Relaxed structures: Im-3m Li(110) on P63mc MoN(10-11)

15 cells of Li(110) on 3 of MoN(10-11), with [3-3-5] along [1-10-1]; the film is strained by +1.9% and −1.0% in the plane and +0.3% along its normal. The learned potential PET-MAD placed the film on the substrate, for up to three pairs of terminations. DFT then relaxed up to 6 Å on each side of the interface, with the rest of the substrate held and the rest of the film rigid, and the same atoms of each slab alone.

The interface (Li75Mo96N96), relaxed in r2SCAN+rVV10:
267
Lattice="8.6 7.512 0 -8.6 7.512 0 0 0 38.4" pbc="T T F"
N -7.172 6.746 6.853
N -4.3 6.749 6.851
N -1.438 6.746 6.853
N 1.434 6.749 6.851
N 4.295 6.746 6.853
N 7.167 6.749 6.851
Mo -1.427 1.41 7.288
Mo 1.426 1.411 7.284
N -1.434 3.567 7.346
N 1.435 3.567 7.348
Mo -5.733 5.321 7.296
Mo -2.873 5.331 7.283
Mo 0 5.321 7.296
Mo 2.861 5.331 7.283
Mo 5.734 5.321 7.296
Mo -4.294 8.922 7.288
Mo -1.441 8.923 7.284
Mo 1.439 8.922 7.288
Mo 4.292 8.923 7.284
N -4.301 11.079 7.346
N -1.432 11.079 7.348
N 1.432 11.079 7.346
N 4.302 11.079 7.348
Mo -0.006 12.843 7.283
N 0.003 0.843 8.737
N -5.738 8.376 8.718
N -2.864 8.354 8.737
N -0.005 8.376 8.718
N 2.869 8.354 8.737
N 5.729 8.376 8.718
Mo -2.862 2.974 8.797
Mo -0.005 2.968 8.791
Mo 2.872 2.974 8.797
Mo -2.871 10.48 8.791
Mo 0.005 10.486 8.797
Mo 2.862 10.48 8.791
Mo -7.131 6.71 8.967
Mo -4.335 6.71 8.965
Mo -1.397 6.71 8.967
Mo 1.398 6.71 8.965
Mo 4.336 6.71 8.967
Mo 7.131 6.71 8.965
N -2.866 5.147 9.303
N 2.867 5.147 9.303
N 0 12.659 9.303
N -5.734 5.105 9.358
N -0.001 5.105 9.358
N 5.732 5.105 9.358
N -1.436 2.624 10.484
N 1.429 2.665 10.473
N -4.303 10.136 10.484
N 1.431 10.136 10.484
N -1.437 10.177 10.473
N 4.296 10.177 10.473
Mo 0.034 1.072 10.948
Mo -5.786 8.568 10.93
Mo -2.832 8.584 10.948
Mo -0.052 8.568 10.93
Mo 2.901 8.584 10.948
Mo 5.681 8.568 10.93
Mo -4.222 4.782 10.964
Mo -1.516 4.765 10.962
Mo 1.511 4.782 10.964
Mo 4.218 4.765 10.962
Mo -1.356 12.294 10.964
Mo 1.351 12.277 10.962
N -4.301 6.95 11.149
N 1.433 6.95 11.149
N 7.166 6.95 11.149
N -7.171 6.912 11.156
N -1.437 6.913 11.156
N 4.296 6.912 11.156
N 0 4.23 12.375
N -2.867 11.742 12.375
N 2.867 11.742 12.375
N -2.867 4.096 12.491
N 2.867 4.096 12.491
N 0 11.607 12.491
Mo -2.867 6.264 12.608
Mo 2.867 6.264 12.608
Mo 0 13.776 12.608
Mo -1.318 2.552 12.658
Mo 1.318 2.552 12.658
Mo -5.733 6.326 12.732
Mo 0 6.326 12.732
Mo 5.733 6.326 12.732
Mo -4.184 10.064 12.658
Mo -1.549 10.064 12.658
Mo 1.549 10.064 12.658
Mo 4.184 10.064 12.658
N -5.733 8.531 12.993
N 0 8.531 12.993
N 5.733 8.531 12.993
N 0 0.886 13.112
N -2.867 8.399 13.112
N 2.867 8.399 13.112
N -4.301 5.869 14.236
N -1.432 5.869 14.236
N 1.432 5.869 14.236
N 4.301 5.869 14.236
N -1.435 13.381 14.236
N 1.435 13.381 14.236
Mo 0 4.211 14.595
Mo -7.051 8.038 14.622
Mo -4.416 8.038 14.622
Mo -1.318 8.038 14.622
Mo 1.318 8.038 14.622
Mo 4.416 8.038 14.622
Mo 7.051 8.038 14.622
Mo -2.867 11.723 14.595
Mo 2.867 11.723 14.595
Mo -2.867 4.326 14.672
Mo 2.867 4.326 14.672
Mo 0 11.838 14.672
N -1.432 2.661 14.858
N 1.432 2.661 14.858
N -4.299 10.173 14.858
N -1.435 10.173 14.858
N 1.435 10.173 14.858
N 4.299 10.173 14.858
N -2.869 7.455 16.113
N 2.86 7.455 16.145
N -0.002 14.967 16.134
N -5.728 7.368 16.211
N 0.004 7.368 16.191
N 5.736 7.365 16.21
Mo 0.001 2.044 16.342
Mo -5.728 9.542 16.319
Mo 0.001 9.544 16.319
Mo 5.738 9.541 16.316
Mo -2.862 9.555 16.339
Mo 2.864 9.555 16.345
Mo -4.193 5.79 16.37
Mo -1.527 5.778 16.359
Mo 1.531 5.785 16.368
Mo 4.19 5.792 16.371
Mo -1.323 13.306 16.369
Mo 1.34 13.301 16.371
N -2.858 4.161 16.835
N -0.004 4.241 16.767
N 2.859 4.164 16.836
N 0.008 11.679 16.836
N -2.871 11.758 16.76
N 2.877 11.752 16.771
N -1.423 1.695 17.906
N 1.423 1.677 17.9
N -4.296 9.213 17.917
N -1.445 9.191 17.929
N 1.45 9.212 17.922
N 4.296 9.189 17.903
Mo -0.003 0.099 18.347
Mo -2.888 7.594 18.329
Mo -4.351 3.847 18.434
Mo -1.377 3.847 18.439
Mo 1.37 3.848 18.434
Mo 4.345 3.864 18.432
Mo -5.707 7.648 18.388
Mo 0.014 7.631 18.359
Mo 2.84 7.615 18.369
Mo 5.743 7.646 18.379
Mo -1.497 11.377 18.408
Mo 1.499 11.377 18.437
N -1.436 5.986 18.531
N -4.309 5.974 18.569
N 1.455 5.972 18.57
N 4.304 5.998 18.589
N -1.425 13.505 18.581
N 1.423 13.508 18.588
N 2.847 3.272 19.926
N -0.003 10.8 19.922
Mo -1.436 1.521 20.004
Mo 1.453 1.528 19.992
N -2.862 3.268 19.996
Mo -2.852 5.386 20.033
Mo -0.008 5.397 20.023
Mo 5.739 5.375 20.035
Mo 4.288 9.034 19.991
Mo -4.215 9.053 19.996
Mo -1.436 9.068 19.991
Mo 1.329 9.066 20.001
N -2.87 10.78 19.977
N 2.886 10.761 19.986
Mo 0.003 12.873 20.045
N 0.001 3.25 20.051
Mo -5.736 5.37 20.05
Mo 2.878 5.353 20.063
N -2.844 7.575 20.451
N -0.027 7.576 20.471
N 0.009 0.127 20.558
N 5.724 7.63 20.576
N -5.69 7.662 20.575
N 2.822 7.678 20.569
Li 1.527 3.641 21.583
Li -1.417 3.667 21.593
Li 4.253 11.159 21.554
Li -7.14 6.925 21.756
Li -4.176 6.933 21.79
Li 1.324 6.946 21.795
Li 4.251 6.906 21.782
Li 7.173 6.875 21.807
Li -1.435 7.049 21.801
Li -0.049 10.899 21.891
Li -3.296 10.987 21.895
Li -5.644 8.915 22.337
Li 2.759 9.008 22.32
Li 0.024 1.444 22.358
Li 5.706 8.932 22.355
Li 2.054 12.184 23.439
Li 3.544 4.745 23.761
Li -3.077 4.844 23.859
Li 0.235 4.842 23.919
Li -1.542 12.264 24.04
Li -3.239 9.472 24.314
Li 0.314 9.546 24.352
Li 1.855 2.243 24.578
Li -1.442 2.271 24.567
Li -5.029 7.05 24.615
Li 2.096 7.227 24.632
Li 5.397 7.189 24.61
Li 3.855 9.858 24.588
Li 0.276 14.602 24.564
Li -1.439 7.198 24.651
Li 0.262 2.279 26.891
Li -4.897 4.783 26.891
Li -1.458 4.783 26.891
Li 1.982 4.783 26.891
Li 5.422 4.783 26.891
Li -6.617 7.287 26.891
Li -3.178 7.287 26.891
Li 0.263 7.287 26.891
Li 3.702 7.287 26.891
Li 7.142 7.287 26.891
Li -4.897 9.791 26.891
Li -1.458 9.791 26.891
Li 1.983 9.791 26.891
Li 5.422 9.791 26.891
Li 0.262 12.295 26.891
Li -1.458 2.263 29.314
Li 1.982 2.263 29.314
Li -3.178 4.767 29.314
Li 0.262 4.767 29.314
Li 3.702 4.767 29.314
Li -4.898 7.271 29.314
Li -1.458 7.271 29.314
Li 1.982 7.271 29.314
Li 5.422 7.271 29.314
Li -3.178 9.774 29.314
Li 0.262 9.774 29.314
Li 3.702 9.774 29.314
Li -1.458 12.278 29.314
Li 1.982 12.279 29.314
Li 0.262 14.783 29.314
Li 0.26 2.277 31.683
Li -4.9 4.781 31.683
Li -1.46 4.781 31.683
Li 1.98 4.781 31.683
Li 5.42 4.781 31.683
Li -6.62 7.285 31.683
Li -3.18 7.285 31.683
Li 0.26 7.285 31.683
Li 3.7 7.285 31.683
Li 7.14 7.285 31.683
Li -4.9 9.789 31.683
Li -1.46 9.789 31.683
Li 1.98 9.789 31.683
Li 5.42 9.789 31.683
Li 0.26 12.293 31.683

The strained slab of Im-3m Li(110) alone (Li75), relaxed in r2SCAN+rVV10:
75
Lattice="8.6 7.512 0 -8.6 7.512 0 0 0 23.04" pbc="T T F"
Li -4.893 4.663 6.718
Li -1.456 4.663 6.726
Li 1.994 4.681 6.737
Li -6.607 7.176 6.741
Li -3.171 7.175 6.73
Li 0.268 7.178 6.744
Li 3.715 7.18 6.729
Li 7.171 7.192 6.746
Li -4.885 9.685 6.731
Li -1.456 9.679 6.741
Li 1.99 9.675 6.749
Li -3.167 12.197 6.736
Li 0.269 12.181 6.723
Li 0.275 2.174 6.754
Li 5.433 9.676 6.8
Li -1.426 2.073 9.131
Li 2.003 2.077 9.116
Li -3.162 4.565 9.104
Li 0.271 4.588 9.106
Li 3.714 4.583 9.112
Li -4.885 7.072 9.107
Li -1.466 7.089 9.109
Li 2 7.091 9.104
Li 5.436 7.091 9.11
Li -3.173 9.596 9.109
Li 0.264 9.584 9.112
Li 3.695 9.588 9.121
Li -1.442 12.091 9.105
Li 1.985 12.082 9.099
Li 0.279 14.592 9.116
Li 0.273 2.203 11.529
Li -4.887 4.707 11.529
Li -1.447 4.707 11.529
Li 1.993 4.707 11.529
Li -6.607 7.211 11.529
Li -3.167 7.211 11.529
Li 0.273 7.211 11.529
Li 3.713 7.211 11.529
Li 7.153 7.211 11.529
Li -4.887 9.715 11.529
Li -1.447 9.715 11.529
Li 1.993 9.715 11.529
Li 5.433 9.715 11.529
Li -3.167 12.219 11.529
Li 0.273 12.219 11.529
Li -1.447 2.187 13.953
Li 1.992 2.187 13.953
Li -3.167 4.691 13.953
Li 0.272 4.691 13.953
Li 3.712 4.691 13.953
Li -4.888 7.195 13.953
Li -1.448 7.195 13.953
Li 1.993 7.195 13.953
Li 5.433 7.195 13.953
Li -3.167 9.699 13.953
Li 0.272 9.699 13.953
Li 3.712 9.699 13.953
Li -1.448 12.203 13.953
Li 1.992 12.203 13.953
Li 0.272 14.707 13.953
Li 0.27 2.201 16.322
Li -4.89 4.705 16.322
Li -1.45 4.705 16.322
Li 1.99 4.706 16.322
Li -6.61 7.21 16.322
Li -3.17 7.21 16.322
Li 0.27 7.21 16.322
Li 3.71 7.21 16.322
Li 7.15 7.21 16.322
Li -4.89 9.713 16.322
Li -1.45 9.713 16.322
Li 1.99 9.713 16.322
Li 5.43 9.713 16.322
Li -3.17 12.217 16.322
Li 0.27 12.217 16.322
